Relaxed structures from a DFT study of the Si vacancy at the C core of the basal 30° Shockley partial in SiC (P63mc)

They can include metastable forms and reference structures, such as a clean host or a free molecule. Learned potentials proposed many of the starting structures, and made any amorphous part.

The defect in the dipole's cell (C448Si447, charge -2), relaxed in r2SCAN:
895
Lattice="19.1785 -20.1684 -0.681 18.2296 20.1684 0.7312 0 0 12.3107" pbc="T T T"
Si 11.697 0.057 0.047
Si 20.82 -2.201 0.131
C 15.387 -0.341 0.077
C 17.264 -17.958 0.194
Si 20.832 -17.333 0.198
C 20.902 -5.355 0.241
Si 19.109 -4.731 0.227
C 19.058 -2.837 0.155
C 24.436 -2.802 0.185
Si 15.486 -2.224 0.184
Si 26.211 -2.139 0.197
C 15.547 -15.435 0.286
C 20.879 -15.44 0.252
Si 19.11 -14.811 0.261
C 19.137 -12.914 0.292
C 24.495 -12.931 0.317
Si 15.583 -12.286 0.324
Si 20.924 -12.292 0.293
C 15.592 -10.402 0.323
C 20.931 -10.399 0.303
Si 17.369 -9.772 0.302
Si 22.716 -9.767 0.325
C 17.364 -7.88 0.283
C 22.709 -7.864 0.318
Si 15.583 -7.258 0.296
Si 20.922 -7.247 0.284
C 15.566 -5.377 0.267
Si 13.783 -4.747 0.304
Si 24.477 -4.7 0.278
C 13.741 -2.863 0.262
C 13.803 -12.902 0.364
C 10.258 -10.382 0.427
C 26.287 -10.412 0.386
Si 12.037 -9.763 0.374
C 12.036 -7.882 0.354
Si 10.26 -7.256 0.413
Si 26.287 -7.22 0.393
C 10.267 -5.385 0.418
C 26.284 -5.304 0.36
Si 10.347 -2.133 0.381
Si 28.07 -9.783 0.452
C 28.068 -7.865 0.478
Si 8.52 -4.714 0.501
Si 29.897 -4.706 0.545
C 31.674 -5.358 0.598
C 8.57 -2.815 0.561
C 29.941 -2.806 0.605
C 3.231 -2.838 0.672
Si 5.016 -2.194 0.658
Si 31.755 -2.196 0.692
C 5.077 -0.312 0.759
C 31.878 -0.3 0.839
Si 3.336 0.319 0.78
Si 35.421 0.319 0.841
C 8.023 0.532 0.818
Si 30.142 0.343 0.912
C 3.416 2.21 0.875
Si 7.026 2.676 0.933
C 8.76 1.961 1
C 30.2 2.242 1.026
Si 33.737 2.844 0.963
C 7.07 4.655 1.004
Si 5.304 5.322 0.968
Si 7.109 7.842 1.043
Si 28.479 2.974 1.142
Si 10.676 5.249 1.121
Si 32.015 5.376 1.07
C 10.685 7.183 1.126
C 12.478 4.629 1.247
C 28.488 4.83 1.163
Si 26.709 5.427 1.24
C 26.708 7.304 1.232
Si 12.463 7.828 1.205
Si 28.487 7.914 1.172
C 12.463 9.737 1.217
Si 24.93 10.418 1.228
C 24.936 12.3 1.223
Si 12.473 12.912 1.249
C 24.999 2.254 1.315
Si 12.483 2.705 1.338
C 23.183 4.756 1.322
Si 16.07 5.336 1.325
Si 21.403 5.375 1.342
C 16.052 7.235 1.283
C 21.386 7.268 1.31
Si 17.825 7.871 1.304
Si 23.155 7.906 1.285
C 17.818 9.761 1.293
C 23.153 9.785 1.267
Si 14.245 10.376 1.262
Si 19.597 10.401 1.294
C 14.253 12.281 1.284
C 19.606 12.294 1.302
Si 17.83 12.913 1.311
Si 23.167 12.931 1.271
C 17.855 14.803 1.343
C 23.188 14.813 1.303
Si 16.084 15.434 1.342
Si 21.422 15.443 1.341
Si 25.075 0.353 1.436
C 14.329 2.169 1.417
C 19.707 2.214 1.426
Si 17.913 2.83 1.424
Si 23.224 2.867 1.371
C 17.864 4.721 1.357
C 16.133 17.331 1.403
Si 17.926 17.964 1.422
C 23.346 -0.298 1.525
Si 19.806 0.318 1.531
C 17.999 19.859 1.5
C 18.061 -0.326 1.567
Si 14.436 0.281 1.587
C 19.923 -17.958 1.723
Si 18.164 -17.33 1.741
C 16.4 -2.851 1.724
C 21.736 -2.824 1.692
Si 18.152 -2.213 1.68
Si 23.504 -2.183 1.688
C 12.672 -0.381 1.694
C 18.209 -15.439 1.795
Si 16.443 -14.806 1.825
Si 21.788 -14.816 1.8
C 21.813 -12.915 1.83
Si 18.25 -12.291 1.835
C 18.26 -10.403 1.839
Si 20.04 -9.77 1.839
C 14.698 -7.882 1.845
C 20.033 -7.873 1.824
Si 18.25 -7.254 1.815
C 18.231 -5.368 1.777
C 23.586 -5.337 1.819
Si 16.444 -4.741 1.788
Si 21.786 -4.72 1.774
C 27.209 -2.724 1.817
Si 12.851 -2.248 1.821
C 16.467 -12.913 1.854
Si 12.922 -12.27 1.913
Si 23.605 -12.301 1.851
C 12.927 -10.394 1.905
C 23.609 -10.4 1.87
Si 14.703 -9.769 1.866
Si 25.395 -9.77 1.915
C 25.39 -7.853 1.921
Si 12.917 -7.258 1.881
Si 23.601 -7.235 1.862
C 12.905 -5.379 1.864
Si 11.126 -4.737 1.943
Si 27.194 -4.66 1.905
Si 9.366 -9.757 1.973
C 9.368 -7.882 1.957
Si 7.599 -7.243 2.017
Si 28.967 -7.235 2.035
C 7.614 -5.365 2.038
C 11.101 -2.838 1.97
C 28.978 -5.325 2.052
Si 5.855 -4.715 2.107
Si 7.694 -2.169 2.105
Si 29.053 -2.163 2.146
Si 32.583 -4.729 2.162
C 5.9 -2.827 2.168
C 32.632 -2.83 2.23
Si 2.357 -2.201 2.22
C 7.799 -0.271 2.157
Si 34.433 -2.204 2.269
C 2.418 -0.309 2.298
Si 0.669 0.319 2.32
Si 6.016 0.321 2.281
Si 27.636 0.551 2.348
C 34.517 -0.309 2.368
Si 32.761 0.327 2.404
Si 4.334 2.825 2.438
C 29.273 -0.295 2.456
C 6.089 2.191 2.472
C 32.841 2.218 2.497
C 4.38 4.718 2.493
Si 9.755 2.664 2.598
Si 31.09 2.862 2.567
C 9.771 4.608 2.621
C 31.121 4.751 2.615
Si 7.984 5.279 2.551
C 8.004 7.207 2.587
C 27.619 2.37 2.705
Si 29.368 5.423 2.694
C 29.375 7.3 2.703
Si 9.787 7.825 2.652
C 9.786 9.74 2.68
Si 11.567 10.376 2.746
Si 25.851 2.921 2.825
C 25.827 4.795 2.798
Si 13.379 5.293 2.788
Si 24.053 5.403 2.845
C 13.37 7.206 2.755
C 18.722 7.253 2.85
C 24.044 7.288 2.821
Si 15.147 7.849 2.809
Si 20.493 7.887 2.846
Si 25.818 7.915 2.777
C 15.142 9.747 2.807
C 20.488 9.773 2.831
C 25.818 9.789 2.758
Si 16.924 10.387 2.83
Si 22.265 10.414 2.81
C 11.571 12.289 2.773
C 16.933 12.286 2.844
C 22.273 12.301 2.811
Si 15.153 12.908 2.832
Si 20.5 12.922 2.841
C 11.604 2.102 2.903
C 22.359 2.231 2.929
Si 15.228 2.807 2.942
C 15.186 4.699 2.863
C 20.528 4.737 2.892
Si 18.743 5.358 2.888
C 15.179 14.802 2.865
C 20.522 14.806 2.873
Si 18.756 15.438 2.891
C 18.798 17.331 2.95
C 26.057 -0.248 2.99
Si 22.449 0.335 3.044
C 17.038 2.2 2.971
Si 20.577 2.847 2.95
C 15.412 -0.342 3.122
C 20.705 -0.312 3.088
Si 17.151 0.305 3.082
C 19.059 -2.837 3.233
Si 20.819 -2.201 3.21
C 17.263 -17.958 3.271
Si 20.83 -17.334 3.276
C 20.879 -15.441 3.329
Si 19.11 -14.81 3.339
C 15.574 -5.383 3.343
C 20.902 -5.356 3.32
Si 19.11 -4.731 3.305
C 13.769 -2.881 3.336
C 24.452 -2.789 3.261
Si 15.504 -2.227 3.255
Si 26.239 -2.12 3.281
Si 11.791 0.231 3.289
C 15.547 -15.435 3.363
C 13.803 -12.903 3.441
C 19.137 -12.914 3.369
C 24.495 -12.927 3.394
Si 15.583 -12.288 3.401
Si 20.924 -12.292 3.37
C 15.593 -10.405 3.399
C 20.932 -10.399 3.381
Si 17.371 -9.774 3.379
Si 22.715 -9.768 3.402
C 12.035 -7.889 3.431
C 17.367 -7.883 3.36
C 22.708 -7.865 3.396
Si 15.587 -7.263 3.374
Si 20.922 -7.247 3.362
C 26.286 -5.304 3.435
Si 13.793 -4.763 3.382
Si 24.483 -4.693 3.356
C 10.256 -10.383 3.503
C 26.288 -10.411 3.463
Si 12.037 -9.767 3.45
Si 28.071 -9.782 3.529
Si 10.255 -7.27 3.483
Si 26.288 -7.22 3.47
C 10.252 -5.405 3.488
C 28.069 -7.864 3.555
Si 8.482 -4.754 3.582
Si 29.896 -4.707 3.627
C 8.477 -2.88 3.644
Si 10.24 -2.302 3.601
C 31.674 -5.358 3.677
C 3.225 -2.839 3.743
C 29.937 -2.808 3.695
Si 5.01 -2.199 3.726
Si 31.75 -2.192 3.777
C 5.061 -0.316 3.811
Si 3.323 0.315 3.847
Si 8.587 0.274 3.832
C 31.859 -0.296 3.936
Si 35.421 0.32 3.918
Si 30.102 0.351 4.007
C 3.411 2.206 3.955
Si 7.021 2.799 4.026
Si 33.736 2.845 4.04
Si 5.295 5.335 4.045
C 8.803 2.139 4.098
C 30.202 2.24 4.11
C 7.074 4.693 4.082
Si 32.015 5.376 4.147
Si 7.111 7.846 4.118
C 10.217 -0.499 4.164
Si 28.473 2.93 4.229
C 28.484 4.806 4.245
Si 10.684 5.263 4.191
C 10.686 7.19 4.199
Si 28.486 7.915 4.25
C 12.496 4.669 4.326
Si 26.711 5.421 4.319
C 26.708 7.301 4.309
Si 12.467 7.83 4.28
C 12.464 9.738 4.293
C 23.153 9.786 4.343
Si 14.247 10.377 4.34
Si 24.93 10.417 4.303
C 24.937 12.3 4.296
Si 12.473 12.912 4.327
Si 23.166 12.927 4.345
C 24.999 2.263 4.39
Si 12.53 2.773 4.419
Si 23.224 2.868 4.446
C 17.863 4.721 4.434
C 23.182 4.757 4.399
Si 16.069 5.337 4.402
Si 21.403 5.376 4.419
C 16.05 7.237 4.36
C 21.385 7.268 4.387
Si 17.825 7.871 4.382
Si 23.154 7.906 4.362
C 17.819 9.761 4.371
Si 19.598 10.401 4.371
C 14.254 12.282 4.361
C 19.607 12.293 4.379
Si 17.83 12.913 4.388
C 17.856 14.803 4.42
C 23.184 14.807 4.374
Si 16.085 15.434 4.419
Si 21.419 15.442 4.416
Si 25.114 0.37 4.498
C 14.362 2.18 4.492
C 19.708 2.215 4.504
Si 17.914 2.831 4.501
C 16.133 17.33 4.48
Si 17.926 17.964 4.499
C 18.056 -0.323 4.647
C 23.366 -0.289 4.586
Si 19.803 0.319 4.61
C 17.997 19.859 4.578
C 12.857 -0.381 4.736
Si 14.542 0.286 4.652
C 19.922 -17.959 4.801
Si 18.162 -17.331 4.819
C 16.403 -2.85 4.803
C 21.74 -2.821 4.768
Si 18.154 -2.211 4.759
Si 23.509 -2.175 4.761
C 18.208 -15.44 4.873
Si 16.443 -14.806 4.903
Si 21.786 -14.814 4.878
C 16.467 -12.913 4.933
C 21.813 -12.914 4.908
Si 18.25 -12.291 4.913
Si 23.606 -12.3 4.931
C 18.26 -10.403 4.917
C 23.61 -10.399 4.949
Si 14.708 -9.777 4.944
Si 20.04 -9.77 4.917
C 14.709 -7.896 4.922
C 20.034 -7.874 4.902
Si 18.251 -7.255 4.893
Si 23.601 -7.235 4.938
C 12.934 -5.424 4.94
C 18.232 -5.368 4.856
C 23.587 -5.337 4.894
Si 16.446 -4.741 4.866
Si 21.788 -4.719 4.851
C 27.2 -2.735 4.898
Si 12.884 -2.269 4.875
Si 12.923 -12.271 4.99
C 12.929 -10.396 4.982
Si 25.396 -9.769 4.993
C 9.367 -7.886 5.037
C 25.391 -7.852 4.999
Si 12.932 -7.285 4.959
Si 11.159 -4.831 5.015
Si 27.192 -4.664 4.983
C 11.176 -3.007 5.016
Si 9.366 -9.761 5.052
Si 7.595 -7.256 5.101
Si 28.967 -7.236 5.113
C 7.599 -5.386 5.126
C 28.976 -5.329 5.131
Si 5.836 -4.738 5.188
Si 32.586 -4.73 5.239
Si 7.611 -2.232 5.21
Si 29.024 -2.152 5.225
C 5.848 -2.858 5.252
C 32.638 -2.833 5.306
Si 2.358 -2.203 5.299
Si 34.437 -2.204 5.347
C 7.617 -0.35 5.308
C 2.418 -0.31 5.378
C 34.526 -0.309 5.445
Si 0.668 0.318 5.399
Si 5.925 0.303 5.379
C 29.161 -0.265 5.517
Si 32.774 0.328 5.474
C 6.092 2.188 5.534
Si 4.329 2.828 5.513
C 32.844 2.219 5.575
Si 31.094 2.864 5.641
C 4.381 4.721 5.57
Si 7.998 5.297 5.638
Si 9.791 2.719 5.69
C 9.792 4.639 5.708
C 31.123 4.752 5.692
C 8.006 7.214 5.665
Si 9.791 7.83 5.731
C 27.59 2.374 5.779
Si 29.369 5.425 5.763
C 13.372 7.218 5.837
C 29.375 7.301 5.777
C 9.788 9.743 5.758
C 25.816 9.788 5.836
Si 11.57 10.377 5.824
C 10.248 -0.518 5.918
Si 25.837 2.932 5.9
C 15.188 4.705 5.945
C 25.821 4.802 5.877
Si 13.386 5.312 5.875
Si 24.05 5.406 5.922
C 18.721 7.253 5.928
C 24.041 7.29 5.899
Si 15.149 7.854 5.888
Si 20.493 7.887 5.924
Si 25.816 7.914 5.854
C 15.144 9.75 5.885
C 20.488 9.773 5.909
Si 16.925 10.389 5.908
Si 22.265 10.412 5.888
C 11.571 12.289 5.851
C 16.934 12.287 5.922
C 22.274 12.3 5.889
Si 15.155 12.908 5.91
Si 20.501 12.921 5.919
C 15.181 14.801 5.942
C 25.95 -0.285 6.047
C 11.642 2.143 5.952
C 22.362 2.231 6.007
Si 15.237 2.814 6.025
Si 20.577 2.847 6.029
C 20.528 4.736 5.97
Si 18.741 5.357 5.967
C 20.523 14.806 5.951
Si 18.756 15.437 5.969
C 18.798 17.33 6.028
Si 22.459 0.336 6.114
Si 27.591 0.555 6.142
C 17.043 2.203 6.053
C 15.426 -0.337 6.222
C 20.712 -0.312 6.165
Si 11.882 0.252 6.191
Si 17.159 0.307 6.176
C 17.262 -17.958 6.35
C 19.062 -2.836 6.311
C 24.436 -2.802 6.34
Si 15.506 -2.224 6.337
Si 20.822 -2.2 6.287
Si 20.829 -17.333 6.353
C 15.547 -15.435 6.442
C 20.879 -15.441 6.407
Si 19.11 -14.811 6.417
C 19.137 -12.914 6.447
Si 20.924 -12.293 6.448
C 17.367 -7.883 6.438
Si 20.922 -7.247 6.439
C 15.575 -5.382 6.422
C 20.903 -5.355 6.397
Si 19.111 -4.73 6.383
Si 24.477 -4.7 6.434
C 13.768 -2.877 6.413
Si 26.211 -2.139 6.353
C 13.802 -12.903 6.52
C 24.499 -12.93 6.472
Si 15.583 -12.289 6.48
C 15.593 -10.406 6.479
C 20.932 -10.399 6.459
C 26.288 -10.41 6.541
Si 12.037 -9.771 6.53
Si 17.371 -9.774 6.457
Si 22.716 -9.767 6.48
C 12.036 -7.894 6.509
C 22.709 -7.864 6.473
Si 15.588 -7.263 6.452
Si 26.288 -7.22 6.549
C 26.284 -5.305 6.515
Si 13.793 -4.762 6.46
Si 10.266 -2.317 6.501
C 10.256 -10.385 6.583
Si 28.072 -9.783 6.608
C 28.069 -7.865 6.634
Si 10.255 -7.278 6.569
C 10.254 -5.418 6.57
Si 8.488 -4.763 6.659
Si 29.897 -4.706 6.7
C 8.493 -2.89 6.706
C 31.675 -5.358 6.754
C 3.219 -2.841 6.827
C 29.941 -2.806 6.76
Si 5 -2.208 6.815
Si 31.755 -2.196 6.848
Si 8.668 0.231 6.811
C 5.048 -0.32 6.909
Si 3.315 0.315 6.937
C 31.878 -0.3 6.995
Si 35.421 0.319 6.999
C 3.412 2.206 7.032
Si 30.142 0.342 7.067
Si 7.045 2.774 7.099
Si 33.736 2.844 7.118
Si 5.301 5.331 7.123
C 8.842 2.107 7.155
C 30.2 2.242 7.182
C 7.085 4.68 7.155
Si 32.014 5.376 7.225
Si 7.112 7.849 7.199
Si 28.479 2.974 7.298
C 28.488 4.83 7.319
Si 10.692 5.278 7.282
C 10.688 7.2 7.282
Si 28.486 7.912 7.328
C 12.498 4.678 7.408
Si 26.708 5.427 7.396
C 16.049 7.238 7.44
C 26.706 7.304 7.387
Si 12.469 7.834 7.363
Si 23.153 7.905 7.44
C 12.465 9.741 7.373
C 17.819 9.762 7.449
C 23.152 9.784 7.423
Si 14.248 10.378 7.418
Si 19.598 10.401 7.45
Si 24.93 10.414 7.384
C 14.255 12.282 7.439
C 24.935 12.294 7.381
Si 12.474 12.912 7.405
Si 23.165 12.922 7.428
C 24.999 2.254 7.471
Si 12.528 2.78 7.5
Si 23.223 2.867 7.527
C 17.862 4.722 7.515
C 23.182 4.756 7.478
Si 16.068 5.339 7.484
Si 21.402 5.375 7.498
C 21.384 7.267 7.465
Si 17.824 7.871 7.461
C 19.608 12.294 7.458
Si 17.831 12.914 7.467
C 17.857 14.803 7.499
C 23.18 14.8 7.461
Si 16.085 15.434 7.498
Si 21.417 15.439 7.497
Si 25.075 0.353 7.593
C 14.353 2.184 7.569
C 19.708 2.215 7.584
Si 17.914 2.832 7.583
C 16.134 17.33 7.56
Si 17.928 17.963 7.579
C 18.062 -0.323 7.731
C 23.346 -0.297 7.682
Si 14.483 0.288 7.728
Si 19.807 0.319 7.691
C 17.999 19.858 7.66
C 21.736 -2.824 7.85
Si 18.155 -2.211 7.838
Si 23.504 -2.183 7.844
C 12.744 -0.36 7.786
C 19.922 -17.959 7.878
Si 18.163 -17.331 7.896
C 18.232 -5.367 7.933
Si 16.446 -4.74 7.944
Si 21.786 -4.72 7.93
C 16.405 -2.849 7.881
Si 12.849 -2.242 7.936
C 18.209 -15.44 7.95
Si 16.443 -14.806 7.981
Si 21.789 -14.817 7.956
C 16.468 -12.913 8.011
C 21.814 -12.916 7.985
Si 18.25 -12.291 7.991
Si 23.606 -12.301 8.009
C 18.26 -10.403 7.995
C 23.61 -10.4 8.026
Si 14.705 -9.772 8.021
Si 20.04 -9.77 7.994
C 14.702 -7.887 8
C 20.034 -7.873 7.98
Si 12.922 -7.269 8.035
Si 18.251 -7.254 7.971
Si 23.601 -7.235 8.017
C 12.913 -5.398 8.014
C 23.586 -5.337 7.975
C 27.209 -2.725 7.972
Si 12.922 -12.271 8.07
C 12.928 -10.396 8.062
Si 9.366 -9.76 8.132
Si 25.395 -9.769 8.072
C 9.367 -7.887 8.12
C 25.39 -7.853 8.077
Si 11.137 -4.766 8.083
Si 27.194 -4.66 8.06
C 11.117 -2.892 8.063
Si 7.597 -7.253 8.182
Si 28.968 -7.235 8.191
C 7.606 -5.382 8.209
C 28.978 -5.325 8.208
Si 5.845 -4.732 8.267
Si 32.584 -4.729 8.317
C 5.871 -2.851 8.328
Si 7.653 -2.224 8.294
Si 29.053 -2.163 8.301
C 32.633 -2.83 8.386
Si 2.361 -2.203 8.383
Si 34.434 -2.204 8.426
C 7.724 -0.348 8.395
C 2.426 -0.311 8.467
C 34.518 -0.309 8.525
Si 0.674 0.318 8.482
Si 5.989 0.296 8.451
Si 27.636 0.551 8.503
C 29.273 -0.295 8.612
Si 32.762 0.327 8.56
C 6.105 2.184 8.599
Si 4.337 2.822 8.589
C 4.384 4.717 8.646
C 32.84 2.218 8.653
Si 31.09 2.862 8.723
Si 8 5.294 8.72
C 8.005 7.213 8.742
Si 9.786 2.698 8.776
C 9.788 4.63 8.783
C 31.121 4.751 8.771
Si 29.368 5.423 8.85
Si 9.79 7.827 8.814
C 9.788 9.741 8.838
C 27.619 2.37 8.861
C 13.369 7.211 8.922
C 29.374 7.3 8.859
Si 25.817 7.914 8.933
C 25.816 9.788 8.916
Si 11.569 10.377 8.903
C 11.571 12.29 8.929
C 11.63 2.143 9.023
Si 25.851 2.921 8.98
C 15.184 4.701 9.027
C 20.527 4.737 9.049
C 25.827 4.795 8.953
Si 13.378 5.3 8.965
Si 18.741 5.358 9.046
Si 24.053 5.403 9
C 18.721 7.253 9.006
C 24.043 7.288 8.977
Si 15.147 7.851 8.969
Si 20.493 7.887 9.002
C 15.143 9.748 8.964
C 20.488 9.773 8.987
Si 16.924 10.388 8.986
Si 22.265 10.413 8.968
C 16.933 12.286 9
C 22.274 12.3 8.972
Si 15.154 12.908 8.988
Si 20.501 12.921 8.999
C 15.18 14.802 9.021
C 20.524 14.806 9.033
Si 18.757 15.438 9.049
C 26.057 -0.248 9.146
C 17.035 2.201 9.132
C 22.358 2.231 9.086
Si 15.226 2.808 9.109
Si 20.575 2.847 9.108
C 18.801 17.33 9.109
C 20.703 -0.312 9.248
Si 17.141 0.305 9.248
Si 22.447 0.335 9.201
C 15.397 -0.338 9.291
Si 11.801 0.25 9.308
C 17.264 -17.958 9.427
Si 20.832 -17.336 9.428
C 19.057 -2.836 9.392
C 24.452 -2.789 9.417
Si 15.494 -2.224 9.406
Si 20.818 -2.2 9.367
Si 26.239 -2.12 9.436
C 15.548 -15.435 9.519
C 20.88 -15.442 9.484
Si 19.111 -14.811 9.494
C 19.137 -12.914 9.525
C 24.496 -12.928 9.549
Si 20.924 -12.292 9.526
C 20.931 -10.399 9.536
Si 17.37 -9.773 9.534
C 17.366 -7.881 9.515
Si 15.585 -7.26 9.529
Si 20.921 -7.247 9.517
C 15.571 -5.38 9.497
C 20.901 -5.356 9.476
Si 13.788 -4.756 9.53
Si 19.108 -4.73 9.462
Si 24.483 -4.694 9.511
C 13.758 -2.877 9.468
C 13.804 -12.902 9.597
Si 15.583 -12.287 9.557
C 15.592 -10.404 9.556
C 26.288 -10.413 9.62
Si 12.037 -9.764 9.607
Si 22.715 -9.768 9.558
C 12.036 -7.885 9.587
C 22.708 -7.865 9.551
Si 10.258 -7.259 9.643
Si 26.288 -7.22 9.625
C 10.258 -5.391 9.645
C 26.286 -5.304 9.591
Si 10.248 -2.245 9.638
C 10.231 -0.465 9.605
C 10.257 -10.382 9.662
Si 28.071 -9.783 9.687
C 28.069 -7.865 9.711
Si 8.49 -4.74 9.744
C 31.674 -5.358 9.832
Si 29.896 -4.707 9.783
C 8.49 -2.872 9.809
C 3.236 -2.837 9.908
C 29.937 -2.808 9.85
Si 5.028 -2.197 9.897
Si 31.75 -2.192 9.932
C 5.11 -0.315 9.997
Si 3.353 0.314 10.016
Si 8.677 0.266 10.024
C 31.858 -0.296 10.091
Si 35.423 0.319 10.075
C 3.414 2.205 10.105
Si 30.102 0.35 10.162
C 8.809 2.14 10.24
Si 7.027 2.795 10.173
Si 33.737 2.845 10.195
C 7.077 4.691 10.231
Si 5.298 5.333 10.203
C 30.202 2.24 10.266
Si 32.016 5.376 10.303
Si 7.112 7.843 10.278
Si 28.473 2.93 10.385
C 28.484 4.806 10.4
Si 10.676 5.248 10.371
C 10.683 7.181 10.365
Si 12.463 7.826 10.444
Si 28.486 7.916 10.406
C 24.999 2.263 10.545
C 12.484 4.646 10.5
Si 26.711 5.421 10.474
C 16.05 7.235 10.518
C 21.385 7.268 10.543
C 26.708 7.301 10.465
Si 17.824 7.87 10.538
Si 23.154 7.906 10.518
C 12.462 9.736 10.451
C 17.818 9.761 10.527
C 23.153 9.786 10.501
Si 14.245 10.376 10.496
Si 19.597 10.401 10.527
Si 24.931 10.418 10.463
C 14.253 12.281 10.517
C 19.606 12.293 10.536
C 24.938 12.3 10.462
Si 12.473 12.912 10.483
Si 17.83 12.913 10.545
Si 23.168 12.929 10.508
C 23.189 14.809 10.542
Si 12.498 2.729 10.587
Si 23.224 2.868 10.602
C 17.862 4.721 10.592
C 23.182 4.757 10.554
Si 16.067 5.335 10.563
Si 21.403 5.376 10.575
C 17.856 14.803 10.577
Si 16.085 15.434 10.575
Si 21.424 15.443 10.577
C 16.134 17.33 10.637
C 23.367 -0.289 10.742
Si 25.115 0.37 10.653
C 14.341 2.172 10.655
C 19.704 2.214 10.662
Si 17.909 2.829 10.661
Si 17.928 17.964 10.656
C 18 19.858 10.736
C 18.044 -0.324 10.809
Si 14.483 0.278 10.823
Si 19.796 0.318 10.769
C 21.739 -2.822 10.924
Si 18.145 -2.212 10.916
Si 23.509 -2.175 10.916
C 12.781 -0.388 10.872
C 19.925 -17.959 10.956
Si 18.165 -17.331 10.974
C 18.209 -15.44 11.028
Si 21.787 -14.813 11.034
Si 18.248 -7.253 11.048
C 18.228 -5.366 11.011
C 23.587 -5.338 11.049
Si 16.439 -4.738 11.022
Si 21.788 -4.719 11.006
C 16.39 -2.847 10.96
Si 12.868 -2.254 11.002
Si 16.443 -14.806 11.058
C 16.467 -12.912 11.088
C 21.812 -12.913 11.063
Si 12.923 -12.269 11.146
Si 18.25 -12.291 11.068
Si 23.605 -12.302 11.088
C 12.928 -10.392 11.139
C 18.259 -10.403 11.073
C 23.609 -10.4 11.104
Si 14.705 -9.77 11.099
Si 20.039 -9.77 11.072
Si 25.395 -9.77 11.149
C 14.703 -7.886 11.077
C 20.032 -7.873 11.058
Si 12.924 -7.264 11.113
Si 23.601 -7.235 11.093
C 12.919 -5.393 11.093
Si 27.192 -4.664 11.138
C 27.2 -2.735 11.053
Si 9.368 -9.753 11.209
C 9.371 -7.874 11.196
C 25.391 -7.853 11.154
Si 11.143 -4.762 11.17
C 11.142 -2.912 11.153
Si 7.601 -7.242 11.262
Si 28.967 -7.236 11.269
C 7.615 -5.367 11.293
C 28.975 -5.329 11.286
Si 5.858 -4.714 11.349
Si 32.585 -4.73 11.394
C 5.897 -2.826 11.419
Si 7.681 -2.153 11.407
Si 29.024 -2.152 11.38
C 32.637 -2.833 11.461
Si 2.365 -2.202 11.458
Si 34.436 -2.204 11.502
C 2.434 -0.31 11.537
C 34.525 -0.309 11.599
Si 0.677 0.318 11.555
Si 6.028 0.341 11.592
Si 32.774 0.328 11.629
C 29.161 -0.265 11.673
C 7.787 -0.246 11.666
C 6.074 2.216 11.658
C 32.844 2.219 11.73
Si 4.328 2.835 11.659
C 4.376 4.725 11.724
Si 31.094 2.864 11.797
C 31.123 4.752 11.847
Si 7.985 5.273 11.809
C 8.004 7.203 11.822
C 27.59 2.374 11.934
Si 9.737 2.635 11.87
C 9.769 4.59 11.881
Si 29.37 5.425 11.919
C 29.375 7.301 11.933
Si 9.786 7.823 11.891
C 9.786 9.739 11.915
C 25.821 4.802 12.033
Si 13.375 5.291 12.037
C 13.369 7.205 11.997
Si 15.146 7.849 12.045
Si 25.818 7.916 12.01
C 15.142 9.747 12.041
C 25.819 9.791 11.993
Si 11.567 10.375 11.98
Si 22.265 10.414 12.045
C 11.57 12.289 12.007
C 22.274 12.302 12.048
C 11.556 2.025 12.11
Si 25.837 2.932 12.055
C 15.183 4.697 12.103
C 20.529 4.736 12.126
Si 18.743 5.357 12.122
Si 24.051 5.407 12.078
C 18.722 7.253 12.083
C 24.043 7.291 12.054
Si 20.494 7.887 12.08
C 20.489 9.773 12.064
Si 16.923 10.387 12.063
C 16.933 12.285 12.078
Si 15.154 12.907 12.066
Si 20.501 12.922 12.075
C 15.18 14.801 12.098
C 20.524 14.807 12.109
Si 18.757 15.438 12.126
C 25.95 -0.285 12.202
C 17.031 2.2 12.212
C 22.362 2.231 12.162
Si 15.22 2.803 12.185
Si 20.577 2.847 12.184
C 18.802 17.332 12.185
C 20.712 -0.313 12.319
Si 17.134 0.305 12.335
Si 22.459 0.335 12.268
Si 27.591 0.555 12.298
